Relaxed structures from a DFT study of Pt on Cu's site at the extrinsic stacking fault on (111) in Cu (Fm-3m)

They can include metastable forms and reference structures, such as a clean host or a free molecule. Learned potentials proposed many of the starting structures, and made any amorphous part.

A guest at one site (Cu155Pt), relaxed in r2SCAN:
156
Lattice="7.5852 -4.3793 0 0 8.7586 0 0 0 26.8477" pbc="T T T"
Cu 5.057 -2.92 2.054
Cu 1.264 -0.73 2.054
Cu 3.792 -0.73 2.054
Cu 6.321 -0.73 2.054
Cu 0 1.46 2.054
Cu 2.528 1.46 2.054
Cu 5.057 1.46 2.054
Cu 1.264 3.649 2.054
Cu 3.793 3.649 2.054
Cu 6.321 3.65 2.054
Cu 0 5.839 2.054
Cu 2.528 5.839 2.054
Cu 6.321 -3.648 4.114
Cu 2.528 -1.46 4.115
Cu 5.056 -1.46 4.114
Cu 1.265 0.73 4.113
Cu 3.792 0.73 4.113
Cu 6.321 0.731 4.114
Cu 0 2.92 4.115
Cu 2.528 2.919 4.113
Cu 5.057 2.92 4.115
Cu 1.263 5.108 4.114
Cu 3.793 5.108 4.114
Cu 0.001 7.299 4.114
Cu 6.319 -2.188 6.176
Cu 0 0 6.174
Cu 2.528 -0.001 6.174
Cu 5.056 0 6.174
Cu 7.583 0.001 6.176
Cu 1.264 2.19 6.174
Cu 3.793 2.19 6.174
Cu 6.323 2.191 6.176
Cu 2.528 4.379 6.174
Cu 5.059 4.38 6.176
Cu 1.265 6.567 6.176
Cu 3.792 6.567 6.176
Cu 5.057 -2.92 8.237
Cu 7.581 -2.918 8.233
Cu 3.793 -0.734 8.233
Cu 6.319 -0.729 8.239
Cu 2.528 1.46 8.229
Cu 5.061 1.461 8.233
Cu 1.261 3.652 8.233
Cu 3.796 3.652 8.233
Cu 6.323 3.65 8.239
Cu 0 5.839 8.237
Cu 2.528 5.837 8.239
Cu 1.264 8.024 8.233
Cu 5.061 -1.464 10.308
Cu 7.581 -1.457 10.308
Cu 1.246 0.719 10.275
Cu 3.811 0.719 10.275
Cu 6.327 0.728 10.308
Cu 2.528 2.941 10.275
Cu 5.061 2.922 10.308
Cu 7.581 2.915 10.308
Cu 1.263 5.115 10.308
Cu 3.794 5.115 10.308
Cu 6.315 5.107 10.308
Cu 2.528 7.294 10.308
Cu 5.057 -2.92 12.387
Cu 7.545 -2.92 12.387
Cu 3.813 -0.765 12.387
Cu 6.321 -0.73 12.387
Pt 2.528 1.46 12.387
Cu 5.097 1.46 12.387
Cu 6.321 3.649 12.387
Cu 1.244 3.684 12.387
Cu 3.813 3.684 12.387
Cu 0 5.839 12.387
Cu 2.528 5.839 12.387
Cu 1.244 7.994 12.387
Cu 6.315 -2.188 14.465
Cu 2.528 -0.022 14.498
Cu 5.061 -0.002 14.465
Cu 7.581 0.004 14.465
Cu 1.246 2.2 14.498
Cu 3.811 2.2 14.498
Cu 6.327 2.192 14.465
Cu 2.528 4.384 14.465
Cu 5.061 4.383 14.465
Cu 7.581 4.377 14.465
Cu 1.263 6.563 14.465
Cu 3.794 6.563 14.465
Cu 5.057 -2.92 16.536
Cu 7.581 -2.921 16.54
Cu 3.796 -0.733 16.54
Cu 6.323 -0.731 16.534
Cu 2.528 1.46 16.544
Cu 5.061 1.458 16.54
Cu 6.319 3.648 16.534
Cu 1.264 3.654 16.54
Cu 3.793 3.654 16.54
Cu 0 5.839 16.536
Cu 2.528 5.841 16.534
Cu 1.261 8.026 16.54
Cu 2.528 -1.459 18.599
Cu 5.059 -1.46 18.597
Cu 1.264 0.73 18.599
Cu 3.793 0.73 18.599
Cu 6.323 0.728 18.597
Cu 0 2.919 18.599
Cu 2.528 2.92 18.599
Cu 5.056 2.919 18.599
Cu 7.583 2.919 18.597
Cu 1.265 5.111 18.597
Cu 3.792 5.111 18.597
Cu 6.319 5.108 18.597
Cu 3.793 -2.189 20.659
Cu 6.321 -2.191 20.659
Cu 0 0 20.658
Cu 2.528 0 20.66
Cu 5.057 0 20.658
Cu 1.265 2.189 20.66
Cu 3.792 2.189 20.66
Cu 6.321 2.189 20.659
Cu 0.001 4.38 20.659
Cu 2.528 4.38 20.658
Cu 5.056 4.38 20.659
Cu 1.263 6.57 20.659
Cu 5.057 -2.92 22.72
Cu 1.264 -0.73 22.719
Cu 3.793 -0.73 22.719
Cu 6.321 -0.73 22.719
Cu 0 1.459 22.719
Cu 2.528 1.46 22.72
Cu 5.057 1.459 22.719
Cu 1.264 3.65 22.719
Cu 3.792 3.65 22.719
Cu 6.321 3.649 22.719
Cu 0 5.839 22.72
Cu 2.528 5.839 22.719
Cu 6.321 -3.649 24.78
Cu 2.528 -1.46 24.78
Cu 5.057 -1.46 24.78
Cu 1.264 0.73 24.78
Cu 3.792 0.73 24.78
Cu 6.321 0.73 24.78
Cu 0 2.92 24.78
Cu 2.528 2.919 24.78
Cu 5.057 2.92 24.78
Cu 1.264 5.109 24.78
Cu 3.793 5.109 24.78
Cu 0 7.299 24.78
Cu 3.793 -2.189 26.841
Cu 6.321 -2.19 26.841
Cu 0 0 26.841
Cu 2.528 0 26.841
Cu 5.057 0 26.841
Cu 1.264 2.19 26.841
Cu 3.792 2.19 26.841
Cu 6.321 2.19 26.841
Cu 0 4.379 26.841
Cu 2.528 4.379 26.841
Cu 5.057 4.379 26.841
Cu 1.264 6.569 26.841

A guest at one site (Cu155Pt), relaxed in r2SCAN:
156
Lattice="7.5852 -4.3793 0 0 8.7586 0 0 0 26.8477" pbc="T T T"
Cu 1.264 -0.731 2.049
Cu -0.001 1.46 2.049
Cu 2.529 1.46 2.049
Cu 5.056 -2.919 2.052
Cu 3.793 -0.73 2.05
Cu 6.32 -0.729 2.052
Cu 5.058 1.46 2.052
Cu 1.264 3.649 2.05
Cu 6.321 3.649 2.05
Cu 3.793 3.65 2.052
Cu 0 5.838 2.052
Cu 2.529 5.838 2.052
Cu 6.32 -3.648 4.109
Cu 5.054 -1.458 4.114
Cu 7.584 -1.46 4.109
Cu 1.264 0.73 4.105
Cu 3.793 0.731 4.109
Cu 6.321 0.73 4.118
Cu 2.53 2.92 4.109
Cu 5.059 2.921 4.114
Cu 1.264 5.106 4.114
Cu 3.793 5.109 4.118
Cu 0 7.298 4.109
Cu 2.528 7.298 4.109
Cu 6.316 -2.187 6.17
Cu 2.53 -0.001 6.163
Cu 5.053 0.003 6.178
Cu 7.584 -0.005 6.178
Cu 1.264 2.191 6.163
Cu 3.798 2.193 6.17
Cu 6.326 2.191 6.178
Cu 2.53 4.374 6.178
Cu 5.06 4.383 6.178
Cu 7.584 4.379 6.163
Cu 1.264 6.563 6.17
Cu 3.788 6.57 6.178
Cu 5.049 -2.914 8.239
Cu 7.565 -2.908 8.204
Cu 3.79 -0.729 8.241
Cu 6.312 -0.726 8.239
Cu 2.549 1.472 8.204
Cu 5.065 1.465 8.239
Cu 1.264 3.647 8.241
Cu 3.801 3.654 8.239
Cu 6.323 3.651 8.241
Cu 0.001 5.83 8.239
Cu 2.528 5.83 8.239
Cu 1.264 8.005 8.204
Cu 5.048 -1.455 10.319
Cu 7.558 -1.427 10.319
Pt 1.264 0.73 10.32
Cu 3.835 0.737 10.319
Cu 6.321 0.73 10.319
Cu 5.066 2.925 10.319
Cu 7.57 2.88 10.319
Cu 2.555 2.953 10.319
Cu 1.264 5.099 10.319
Cu 3.793 5.109 10.319
Cu 6.279 5.116 10.319
Cu 2.543 7.259 10.319
Cu 5.049 -2.914 12.397
Cu 7.564 -2.907 12.432
Cu 3.791 -0.729 12.395
Cu 6.313 -0.726 12.397
Cu 2.549 1.472 12.432
Cu 5.064 1.465 12.397
Cu 1.264 3.647 12.395
Cu 3.801 3.653 12.397
Cu 6.323 3.65 12.395
Cu 0.001 5.83 12.397
Cu 2.528 5.83 12.397
Cu 1.264 8.005 12.432
Cu 6.316 -2.187 14.47
Cu 2.53 -0.001 14.477
Cu 5.054 0.003 14.464
Cu 7.584 -0.004 14.464
Cu 1.264 2.192 14.477
Cu 3.797 2.192 14.47
Cu 6.325 2.191 14.464
Cu 2.529 4.376 14.464
Cu 5.06 4.382 14.464
Cu 7.584 4.378 14.477
Cu 1.264 6.564 14.47
Cu 3.789 6.57 14.464
Cu 5.055 -2.919 16.533
Cu 1.264 -0.73 16.537
Cu 3.795 -0.731 16.535
Cu 6.32 -0.729 16.533
Cu 0 1.46 16.537
Cu 2.529 1.46 16.537
Cu 5.058 1.46 16.533
Cu 6.319 3.648 16.535
Cu 1.264 3.652 16.535
Cu 3.794 3.65 16.533
Cu 0 5.837 16.533
Cu 2.529 5.837 16.533
Cu 6.32 -3.65 18.593
Cu 2.529 -1.46 18.593
Cu 5.057 -1.46 18.595
Cu 1.264 0.73 18.595
Cu 3.794 0.73 18.593
Cu 6.321 0.73 18.594
Cu 0 2.921 18.593
Cu 2.529 2.921 18.593
Cu 5.056 2.919 18.595
Cu 1.264 5.11 18.595
Cu 3.793 5.109 18.594
Cu -0.001 7.298 18.593
Cu 3.793 -2.189 20.656
Cu 6.321 -2.19 20.655
Cu 0 0 20.655
Cu 2.528 0 20.655
Cu 5.057 0 20.656
Cu 1.264 2.19 20.655
Cu 3.792 2.189 20.655
Cu 6.321 2.19 20.656
Cu 0 4.379 20.656
Cu 2.528 4.379 20.656
Cu 5.057 4.379 20.656
Cu 1.264 6.569 20.655
Cu 5.057 -2.92 22.716
Cu 1.264 -0.729 22.715
Cu 3.792 -0.73 22.716
Cu 6.321 -0.73 22.716
Cu 0.001 1.459 22.715
Cu 2.528 1.459 22.715
Cu 5.057 1.46 22.716
Cu 1.264 3.649 22.716
Cu 3.792 3.649 22.716
Cu 6.321 3.65 22.716
Cu 0 5.839 22.716
Cu 2.528 5.839 22.716
Cu 6.321 -3.649 24.777
Cu 2.528 -1.46 24.777
Cu 5.056 -1.46 24.777
Cu 1.264 0.73 24.777
Cu 3.793 0.73 24.777
Cu 6.321 0.73 24.777
Cu 0 2.92 24.777
Cu 2.529 2.92 24.777
Cu 5.057 2.92 24.777
Cu 1.264 5.109 24.777
Cu 3.793 5.109 24.777
Cu 0 7.298 24.777
Cu 3.792 -2.19 26.838
Cu 6.32 -2.189 26.838
Cu 0 0 26.837
Cu 2.528 0 26.837
Cu 5.057 0 26.838
Cu 1.264 2.19 26.837
Cu 3.793 2.19 26.838
Cu 6.321 2.19 26.838
Cu 0 4.379 26.838
Cu 2.529 4.379 26.838
Cu 5.057 4.38 26.838
Cu 1.264 6.568 26.838

A guest at one site (Cu155Pt), relaxed in r2SCAN:
156
Lattice="7.5852 -4.3793 0 0 8.7586 0 0 0 26.8477" pbc="T T T"
Cu 1.265 -0.731 2.044
Cu 3.792 -0.731 2.044
Cu 6.318 -0.728 2.049
Cu -0.001 1.461 2.044
Cu 2.528 1.46 2.041
Cu 5.057 1.461 2.044
Cu 1.263 3.649 2.044
Cu 3.794 3.649 2.044
Cu 6.323 3.651 2.049
Cu 2.528 5.836 2.049
Cu 5.057 -2.92 2.052
Cu 0 5.839 2.052
Cu 6.324 -3.646 4.112
Cu 5.052 -1.459 4.112
Cu 7.579 -1.456 4.105
Cu 1.263 0.729 4.099
Cu 3.794 0.729 4.099
Cu 6.318 0.733 4.112
Cu 2.528 2.921 4.099
Cu 5.063 2.923 4.105
Cu 1.263 5.105 4.112
Cu 3.794 5.105 4.112
Cu 0.005 7.3 4.112
Cu 2.528 7.292 4.105
Cu 2.528 -0.025 6.14
Cu 1.242 2.202 6.14
Cu 3.815 2.202 6.14
Cu 6.313 -2.186 6.176
Cu 5.058 0 6.176
Cu 7.578 0.005 6.176
Cu 6.329 2.193 6.176
Cu 2.528 4.38 6.176
Cu 5.064 4.384 6.176
Cu 7.584 4.379 6.176
Cu 1.264 6.56 6.176
Cu 3.793 6.56 6.176
Pt 2.528 1.46 8.243
Cu 5.057 -2.92 8.251
Cu 7.545 -2.919 8.25
Cu 3.812 -0.765 8.25
Cu 6.32 -0.729 8.251
Cu 5.097 1.461 8.25
Cu 1.243 3.684 8.25
Cu 3.814 3.684 8.25
Cu 6.322 3.65 8.251
Cu 0 5.839 8.251
Cu 2.528 5.837 8.251
Cu 1.245 7.993 8.25
Cu 5.061 -1.464 10.332
Cu 7.581 -1.458 10.33
Cu 6.327 0.728 10.332
Cu 5.061 2.922 10.33
Cu 7.581 2.915 10.332
Cu 1.263 5.115 10.332
Cu 3.794 5.115 10.332
Cu 6.315 5.107 10.332
Cu 2.528 7.295 10.33
Cu 1.247 0.72 10.36
Cu 3.81 0.72 10.36
Cu 2.528 2.94 10.36
Cu 5.057 -2.92 12.401
Cu 7.581 -2.918 12.404
Cu 3.794 -0.734 12.404
Cu 6.32 -0.729 12.399
Cu 2.528 1.46 12.406
Cu 5.061 1.461 12.404
Cu 1.261 3.652 12.404
Cu 3.796 3.652 12.404
Cu 6.322 3.65 12.399
Cu 0 5.839 12.401
Cu 2.528 5.838 12.399
Cu 1.263 8.025 12.404
Cu 6.32 -2.188 14.466
Cu 0 0 14.468
Cu 2.528 -0.001 14.467
Cu 5.057 0 14.468
Cu 7.583 0 14.466
Cu 1.264 2.19 14.467
Cu 3.793 2.19 14.467
Cu 6.322 2.191 14.466
Cu 2.528 4.379 14.468
Cu 5.059 4.38 14.466
Cu 1.265 6.567 14.466
Cu 3.792 6.567 14.466
Cu 5.057 -2.92 16.534
Cu 1.264 -0.731 16.532
Cu 3.793 -0.731 16.532
Cu 6.321 -0.73 16.534
Cu -0.001 1.46 16.532
Cu 2.528 1.46 16.532
Cu 5.057 1.46 16.532
Cu 1.264 3.65 16.532
Cu 3.793 3.65 16.532
Cu 6.321 3.649 16.534
Cu 0 5.839 16.534
Cu 2.528 5.839 16.534
Cu 6.321 -3.649 18.592
Cu 2.528 -1.46 18.592
Cu 5.056 -1.459 18.592
Cu 1.264 0.73 18.591
Cu 3.793 0.73 18.591
Cu 6.32 0.73 18.592
Cu 0 2.919 18.592
Cu 2.528 2.92 18.591
Cu 5.057 2.919 18.592
Cu 1.264 5.109 18.592
Cu 3.792 5.109 18.592
Cu 0 7.299 18.592
Cu 3.793 -2.19 20.652
Cu 6.321 -2.19 20.652
Cu 0 0 20.653
Cu 2.528 0.001 20.652
Cu 5.056 0 20.653
Cu 1.265 2.189 20.652
Cu 3.792 2.189 20.652
Cu 6.321 2.19 20.652
Cu 0 4.379 20.652
Cu 2.528 4.379 20.653
Cu 5.057 4.379 20.652
Cu 1.264 6.569 20.652
Cu 5.057 -2.92 22.713
Cu 1.264 -0.73 22.712
Cu 3.792 -0.73 22.712
Cu 6.321 -0.73 22.712
Cu 0 1.46 22.712
Cu 2.528 1.46 22.713
Cu 5.057 1.46 22.712
Cu 1.264 3.649 22.712
Cu 3.793 3.649 22.712
Cu 6.321 3.65 22.712
Cu 0 5.839 22.713
Cu 2.528 5.839 22.712
Cu 6.321 -3.649 24.773
Cu 2.528 -1.46 24.774
Cu 5.056 -1.46 24.773
Cu 1.264 0.73 24.772
Cu 3.793 0.73 24.772
Cu 6.321 0.73 24.773
Cu -0.001 2.92 24.774
Cu 2.528 2.92 24.772
Cu 5.057 2.92 24.774
Cu 1.264 5.109 24.773
Cu 3.793 5.109 24.773
Cu 0 7.299 24.773
Cu 3.793 -2.191 26.834
Cu 6.32 -2.19 26.834
Cu 0 0 26.833
Cu 2.528 0 26.831
Cu 5.057 0 26.833
Cu 1.264 2.19 26.831
Cu 3.793 2.19 26.831
Cu 6.322 2.19 26.834
Cu -0.001 4.38 26.834
Cu 2.528 4.379 26.833
Cu 5.057 4.38 26.834
Cu 1.264 6.568 26.834

A guest at one site (Cu155Pt), relaxed in r2SCAN:
156
Lattice="7.5852 -4.3793 0 0 8.7586 0 0 0 26.8477" pbc="T T T"
Cu 5.057 -2.92 2.059
Cu 7.545 -2.92 2.059
Cu 3.813 -0.765 2.059
Cu 6.321 -0.73 2.059
Pt 2.528 1.46 2.059
Cu 5.097 1.46 2.059
Cu 6.321 3.649 2.059
Cu 1.244 3.685 2.059
Cu 3.813 3.685 2.059
Cu 0 5.839 2.059
Cu 2.528 5.839 2.059
Cu 1.244 7.994 2.059
Cu 5.064 -1.464 4.134
Cu 7.584 -1.459 4.133
Cu 6.329 0.726 4.134
Cu 5.058 2.92 4.133
Cu 7.578 2.915 4.134
Cu 1.264 5.118 4.134
Cu 3.793 5.118 4.134
Cu 6.313 5.105 4.134
Cu 2.528 7.298 4.133
Cu 1.243 0.718 4.167
Cu 3.814 0.718 4.167
Cu 2.528 2.944 4.167
Cu 3.794 -2.185 6.198
Cu 6.324 -2.193 6.198
Cu 2.528 -0.001 6.209
Cu 5.062 -0.003 6.204
Cu 1.263 2.19 6.209
Cu 3.794 2.19 6.209
Cu 6.318 2.186 6.198
Cu 0.005 4.378 6.198
Cu 2.528 4.386 6.204
Cu 5.052 4.378 6.198
Cu 7.58 4.376 6.204
Cu 1.263 6.573 6.198
Cu 5.057 -2.92 8.257
Cu 1.263 -0.73 8.264
Cu 3.794 -0.73 8.264
Cu 6.323 -0.731 8.26
Cu 0 1.459 8.264
Cu 2.528 1.46 8.267
Cu 5.057 1.459 8.264
Cu 6.319 3.648 8.26
Cu 1.265 3.65 8.264
Cu 3.792 3.65 8.264
Cu 0 5.839 8.257
Cu 2.528 5.842 8.26
Cu 6.32 -3.649 10.327
Cu 2.528 -1.46 10.328
Cu 5.057 -1.46 10.327
Cu 1.264 0.73 10.33
Cu 3.793 0.73 10.33
Cu 6.322 0.73 10.327
Cu 0 2.92 10.328
Cu 2.528 2.92 10.33
Cu 5.057 2.92 10.328
Cu 1.264 5.11 10.327
Cu 3.793 5.11 10.327
Cu 0 7.298 10.327
Cu 5.057 -2.92 12.391
Cu 1.264 -0.73 12.392
Cu 3.793 -0.73 12.392
Cu 6.32 -0.729 12.391
Cu 0 1.46 12.392
Cu 2.528 1.46 12.393
Cu 5.057 1.46 12.392
Cu 1.264 3.65 12.392
Cu 3.793 3.65 12.392
Cu 6.322 3.65 12.391
Cu 0 5.839 12.391
Cu 2.528 5.838 12.391
Cu 3.793 -2.19 14.455
Cu 6.321 -2.19 14.455
Cu 0.001 0 14.457
Cu 2.528 0.001 14.456
Cu 5.056 0 14.457
Cu 1.265 2.189 14.456
Cu 3.792 2.189 14.456
Cu 6.321 2.19 14.455
Cu 0 4.379 14.455
Cu 2.528 4.379 14.457
Cu 5.057 4.379 14.455
Cu 1.264 6.569 14.455
Cu 5.057 -2.92 16.521
Cu 1.264 -0.73 16.522
Cu 3.792 -0.73 16.522
Cu 6.321 -0.73 16.521
Cu 0 1.46 16.522
Cu 2.528 1.46 16.522
Cu 5.057 1.46 16.522
Cu 1.264 3.649 16.522
Cu 3.793 3.649 16.522
Cu 6.321 3.649 16.521
Cu 0 5.839 16.521
Cu 2.528 5.839 16.521
Cu 6.321 -3.649 18.581
Cu 2.528 -1.46 18.582
Cu 5.057 -1.46 18.581
Cu 1.264 0.73 18.58
Cu 3.793 0.73 18.58
Cu 6.321 0.73 18.581
Cu -0.001 2.92 18.582
Cu 2.528 2.92 18.58
Cu 5.057 2.92 18.582
Cu 1.264 5.109 18.581
Cu 3.793 5.109 18.581
Cu 0 7.299 18.581
Cu 3.793 -2.19 20.643
Cu 6.32 -2.19 20.643
Cu 0 0 20.641
Cu 2.528 0 20.639
Cu 5.057 0 20.641
Cu 1.264 2.19 20.639
Cu 3.793 2.19 20.639
Cu 6.322 2.19 20.643
Cu -0.001 4.38 20.643
Cu 2.528 4.379 20.641
Cu 5.057 4.38 20.643
Cu 1.264 6.568 20.643
Cu 5.057 -2.92 22.707
Cu 1.265 -0.731 22.7
Cu 3.792 -0.731 22.7
Cu 6.319 -0.729 22.704
Cu 0 1.461 22.7
Cu 2.528 1.46 22.697
Cu 5.057 1.461 22.7
Cu 1.263 3.649 22.7
Cu 3.794 3.649 22.7
Cu 6.323 3.651 22.704
Cu 0 5.839 22.707
Cu 2.528 5.836 22.704
Cu 6.324 -3.646 24.767
Cu 5.052 -1.459 24.767
Cu 7.58 -1.457 24.761
Cu 1.263 0.729 24.756
Cu 3.794 0.729 24.756
Cu 6.318 0.733 24.767
Cu 2.528 2.921 24.756
Cu 5.062 2.923 24.761
Cu 1.263 5.105 24.767
Cu 3.794 5.105 24.767
Cu 0.005 7.3 24.767
Cu 2.528 7.292 24.761
Cu 6.313 -2.186 26.831
Cu 2.528 -0.025 26.798
Cu 5.058 -0.001 26.832
Cu 7.578 0.005 26.831
Cu 1.243 2.202 26.798
Cu 3.814 2.202 26.798
Cu 6.329 2.193 26.831
Cu 2.528 4.381 26.832
Cu 5.064 4.384 26.831
Cu 7.584 4.379 26.832
Cu 1.264 6.561 26.831
Cu 3.793 6.561 26.831

A guest at one site (Cu155Pt), relaxed in r2SCAN:
156
Lattice="7.5852 -4.3793 0 0 8.7586 0 0 0 26.8477" pbc="T T T"
Cu 5.056 -2.919 2.07
Cu 1.285 -0.742 2.103
Cu 3.8 -0.734 2.07
Cu 6.32 -0.721 2.07
Cu 0 1.484 2.103
Cu 2.529 1.46 2.07
Cu 5.05 1.455 2.07
Cu 3.785 3.646 2.07
Cu 6.3 3.637 2.103
Cu 1.265 3.658 2.07
Cu 0 5.838 2.07
Cu 2.535 5.834 2.07
Cu 6.32 -3.649 4.145
Cu 2.534 -1.463 4.14
Cu 5.061 -1.461 4.134
Cu 1.265 0.731 4.145
Cu 3.789 0.727 4.134
Cu 6.32 0.734 4.134
Cu 0 2.926 4.14
Cu 2.524 2.918 4.134
Cu 5.051 2.916 4.14
Cu 1.265 5.114 4.134
Cu 3.796 5.106 4.134
Cu 0 7.297 4.145
Cu 3.795 -2.191 6.197
Cu 6.322 -2.189 6.201
Cu 0 0 6.204
Cu 2.529 -0.001 6.201
Cu 5.057 0 6.194
Cu 1.263 2.191 6.201
Cu 3.79 2.188 6.197
Cu 6.32 2.19 6.201
Cu 0 4.382 6.197
Cu 2.528 4.379 6.194
Cu 5.056 4.378 6.201
Cu 1.265 6.569 6.201
Cu 5.057 -2.92 8.259
Cu 1.264 -0.73 8.261
Cu 3.794 -0.73 8.258
Cu 6.321 -0.729 8.258
Cu 0 1.46 8.261
Cu 2.528 1.46 8.259
Cu 5.056 1.459 8.258
Cu 3.792 3.649 8.258
Cu 6.321 3.649 8.261
Cu 1.265 3.65 8.258
Cu 0 5.839 8.259
Cu 2.529 5.838 8.258
Cu 6.321 -3.649 10.325
Cu 2.529 -1.46 10.324
Cu 5.057 -1.46 10.324
Cu 1.264 0.73 10.325
Cu 3.792 0.73 10.324
Cu 6.321 0.73 10.324
Cu 0 2.92 10.324
Cu 2.528 2.919 10.324
Cu 5.056 2.919 10.324
Cu 1.264 5.109 10.324
Cu 3.793 5.109 10.324
Cu 0 7.299 10.325
Cu 5.056 -2.919 12.388
Cu 1.264 -0.73 12.389
Cu 3.792 -0.73 12.388
Cu 6.321 -0.73 12.388
Cu 0 1.46 12.389
Cu 2.529 1.46 12.388
Cu 5.057 1.46 12.388
Cu 1.264 3.649 12.388
Cu 3.793 3.65 12.388
Cu 6.321 3.649 12.389
Cu 0 5.839 12.388
Cu 2.528 5.839 12.388
Cu 3.792 -2.189 14.452
Cu 6.321 -2.19 14.452
Cu 0 0 14.453
Cu 2.529 0 14.452
Cu 5.057 0 14.452
Cu 1.265 2.19 14.452
Cu 3.793 2.19 14.452
Cu 6.321 2.189 14.452
Cu 0 4.379 14.452
Cu 2.528 4.379 14.452
Cu 5.057 4.38 14.452
Cu 1.264 6.569 14.452
Cu 5.056 -2.919 16.518
Cu 1.264 -0.73 16.517
Cu 3.792 -0.73 16.518
Cu 6.321 -0.73 16.518
Cu 0 1.46 16.517
Cu 2.529 1.46 16.518
Cu 5.057 1.46 16.518
Cu 1.264 3.649 16.518
Cu 3.793 3.65 16.518
Cu 6.321 3.649 16.517
Cu 0 5.838 16.518
Cu 2.528 5.839 16.518
Cu 6.321 -3.649 18.575
Cu 2.528 -1.46 18.577
Cu 5.056 -1.459 18.578
Cu 1.264 0.73 18.575
Cu 3.794 0.73 18.578
Cu 6.321 0.729 18.578
Cu 0 2.92 18.577
Cu 2.529 2.92 18.578
Cu 5.057 2.92 18.577
Cu 1.265 5.108 18.578
Cu 3.792 5.109 18.578
Cu 0 7.299 18.575
Cu 3.79 -2.188 20.64
Cu 6.32 -2.19 20.636
Cu 0 0 20.633
Cu 2.529 0.001 20.636
Cu 5.057 0 20.643
Cu 1.265 2.189 20.636
Cu 3.795 2.191 20.64
Cu 6.322 2.189 20.636
Cu 0 4.377 20.64
Cu 2.528 4.379 20.643
Cu 5.056 4.38 20.636
Cu 1.263 6.568 20.636
Cu 5.051 -2.916 22.697
Cu 1.265 -0.731 22.692
Cu 3.789 -0.727 22.703
Cu 6.32 -0.734 22.703
Cu 0 1.461 22.692
Cu 2.534 1.463 22.697
Cu 5.061 1.461 22.703
Cu 1.265 3.645 22.703
Cu 6.32 3.649 22.692
Cu 3.796 3.653 22.703
Cu 0 5.833 22.697
Cu 2.524 5.84 22.703
Cu 6.3 -3.637 24.734
Cu 1.285 0.742 24.734
Cu 0 7.274 24.734
Cu 2.529 -1.46 24.768
Cu 5.05 -1.455 24.767
Cu 3.8 0.734 24.767
Cu 6.32 0.721 24.767
Cu 0 2.921 24.768
Cu 2.535 2.924 24.767
Cu 5.056 2.919 24.768
Cu 1.265 5.101 24.767
Cu 3.785 5.113 24.767
Cu 3.793 -2.19 26.842
Cu 6.301 -2.154 26.842
Pt 0 0 26.842
Cu 2.569 0 26.842
Cu 5.057 0 26.842
Cu 1.285 2.225 26.842
Cu 3.793 2.19 26.842
Cu 6.301 2.154 26.842
Cu 0 4.379 26.842
Cu 2.528 4.379 26.842
Cu 5.016 4.379 26.842
Cu 1.284 6.534 26.842
